Relaxed structures from a DFT study of these cases:
- MoCl5 adsorbed on a full inhibitor layer of 2,2,6,6-tetramethyl-3,5-heptanedione (enol) (bound by Hthd + OH* → C11H19O2* + H2O; 1.4 per nm²) on amorphous SiO2 with 4.1 OH per nm²
- the reaction O-H* + MoCl5 → O-MoCl4* + HCl at a full inhibitor layer of 2,2,6,6-tetramethyl-3,5-heptanedione (enol) (bound by Hthd + OH* → C11H19O2* + H2O; 1.4 per nm²) on amorphous SiO2 with 4.1 OH per nm²
- the reaction [C11H19O2]* + MoCl5 → Cl* + [C11H19O2]MoCl4 at a full inhibitor layer of 2,2,6,6-tetramethyl-3,5-heptanedione (enol) (bound by Hthd + OH* → C11H19O2* + H2O; 1.4 per nm²) on amorphous SiO2 with 4.1 OH per nm²
- MoCl5 adsorbed on a full inhibitor layer of 2,2,6,6-tetramethyl-3,5-heptanedione (enol) (bound by Hthd + OH* → C11H19O2* + H2O; 1.4 per nm²), less one molecule per cell, on amorphous SiO2 with 4.1 OH per nm²
- the reaction O-H* + MoCl5 → O-MoCl4* + HCl at a full inhibitor layer of 2,2,6,6-tetramethyl-3,5-heptanedione (enol) (bound by Hthd + OH* → C11H19O2* + H2O; 1.4 per nm²), less one molecule per cell, on amorphous SiO2 with 4.1 OH per nm²
- the reaction [C11H19O2]* + MoCl5 → Cl* + [C11H19O2]MoCl4* at a full inhibitor layer of 2,2,6,6-tetramethyl-3,5-heptanedione (enol) (bound by Hthd + OH* → C11H19O2* + H2O; 1.4 per nm²), less one molecule per cell, on amorphous SiO2 with 4.1 OH per nm²

They can include metastable forms and reference structures, such as a clean host or a free molecule. Learned potentials proposed many of the starting structures, and made any amorphous part.

A slab (C11Cl4H29MoO61Si29, net moment 1 μB), relaxed in r2SCAN+rVV10 with the first 34 atoms held:
135
Lattice="12.0481 0 0 -0.1842 12.0409 0 0 0 27.5" pbc="T T F"
H 6.495 8.504 6
H 1.397 2.37 6.221
H 5.891 4.253 6.189
H 11.44 11.547 6.235
O 0.269 11.591 6.618
O 0.771 2.226 6.933
O 8.161 3.645 7.092
H 10.633 4.226 7.212
Si 6.606 3.958 7.436
Si 6.571 8.685 7.449
Si 0.771 0.764 7.654
O 7.192 10.182 7.743
H 2.94 4.14 7.884
Si 9.444 3.98 8.027
O 5.941 2.668 8.148
O 7.549 7.546 8.092
O 5.076 8.57 8.086
O 2.237 0.405 8.21
O 6.488 5.182 8.481
O 9.145 0.083 8.704
O 11.695 0.874 8.784
O 9.067 5.368 8.81
O 3.884 10.753 8.875
O 9.703 2.679 8.951
Si 7.654 6.183 8.968
Si 7.948 10.878 9
Si 3.326 0.06 9.347
Si 10.2 1.178 9.301
Si 4.285 9.267 9.312
O 8.806 9.659 9.647
O 2.968 8.441 9.835
O 6.863 11.426 10.101
O 5.329 9.28 10.562
O 2.308 11.819 10.685
Si 2.982 4.291 9.335
O 2.993 5.888 9.467
O 4.476 1.16 9.663
Si 5.354 2.522 9.664
O 4.352 3.735 9.989
O 1.764 3.603 10.165
O 7.319 6.431 10.533
Si 2.849 7.021 10.578
O 6.524 2.66 10.797
O 10.3 1.043 10.898
Si 9.222 9.491 11.213
O 1.415 6.793 11.301
O 10.715 9.992 11.495
O 11.727 3.162 11.637
O 4.144 7.028 11.571
Si 1.288 3.291 11.689
O 9.004 7.979 11.712
Si 7.105 11.478 11.709
O 9.054 3.145 11.771
Si 4.962 8.404 11.91
Si 10.427 2.258 11.975
Si 7.596 2.472 11.999
Si 7.66 7.105 11.955
Si 2.023 0.29 12.136
O 7.843 0.883 12.122
O 8.233 10.41 12.094
O 2.014 1.921 12.216
O 0.342 11.818 12.35
O 6.413 8.017 12.491
O 1.67 4.565 12.655
O 5.869 11.204 12.724
Si 1.172 6.118 12.762
Si 11.465 10.585 12.799
O 3.958 9.238 12.861
O 7.935 6.062 13.153
O 0.314 9.335 13.313
O 2.762 11.613 13.27
O 10.585 1.663 13.433
O 11.707 6.168 13.353
O 7.128 2.889 13.509
O 1.973 7.155 13.743
O 10.464 11.197 13.92
Si 3.368 10.267 13.958
Si 1.186 8.455 14.359
Si 5.948 11.292 14.365
Si 10.286 0.591 14.669
Si 8.241 6.476 14.706
O 9.699 7.199 14.745
O 6.186 0.8 14.795
Si 7.35 1.912 14.795
O 8.747 1.133 14.936
H 2.517 1.447 14.878
Si 11.195 6.608 14.856
O 2.298 9.492 14.909
O 4.566 10.703 14.938
H 1.349 2.781 14.973
O 7.141 10.377 14.969
H 7.079 8.374 15.114
H 7.971 10.755 15.292
O 7.123 7.436 15.351
O 0.133 7.799 15.41
C 2.101 2.219 15.526
O 11.553 1.29 15.576
O 8.418 5.142 15.611
H 7.723 4.468 15.664
H 2.91 2.901 15.795
O 11.25 5.359 15.884
H 10.387 4.934 15.998
O 7.137 2.832 16.137
O 9.708 11.517 16.189
C 0.301 0.764 16.475
H 9.116 8.798 16.651
C 1.513 1.61 16.803
H 2.728 11.981 16.94
C 10.548 11.103 17.053
C 11.847 11.641 17.134
H 0.314 3.397 17.188
H 8.004 9.964 17.383
C 2.593 0.805 17.526
C 8.865 9.324 17.573
H 3.462 1.447 17.673
C 1.018 2.752 17.715
H 11.578 8.608 17.661
Cl 9.553 2.801 17.847
H 0.49 11.241 17.854
Cl 6.371 0.609 17.957
Mo 7.341 2.616 18.046
H 1.877 3.362 18.006
C 10.06 10.116 18.098
Cl 5.979 4.375 18.28
H 8.568 8.58 18.314
H 2.27 0.463 18.512
C 11.171 9.146 18.518
H 0.551 2.363 18.622
H -0.06 9.648 19.037
H 8.839 11.665 19.045
H 10.751 8.415 19.211
C 9.629 10.961 19.314
H 10.468 11.522 19.73
H 9.24 10.296 20.088
Cl 7.526 2.441 20.345
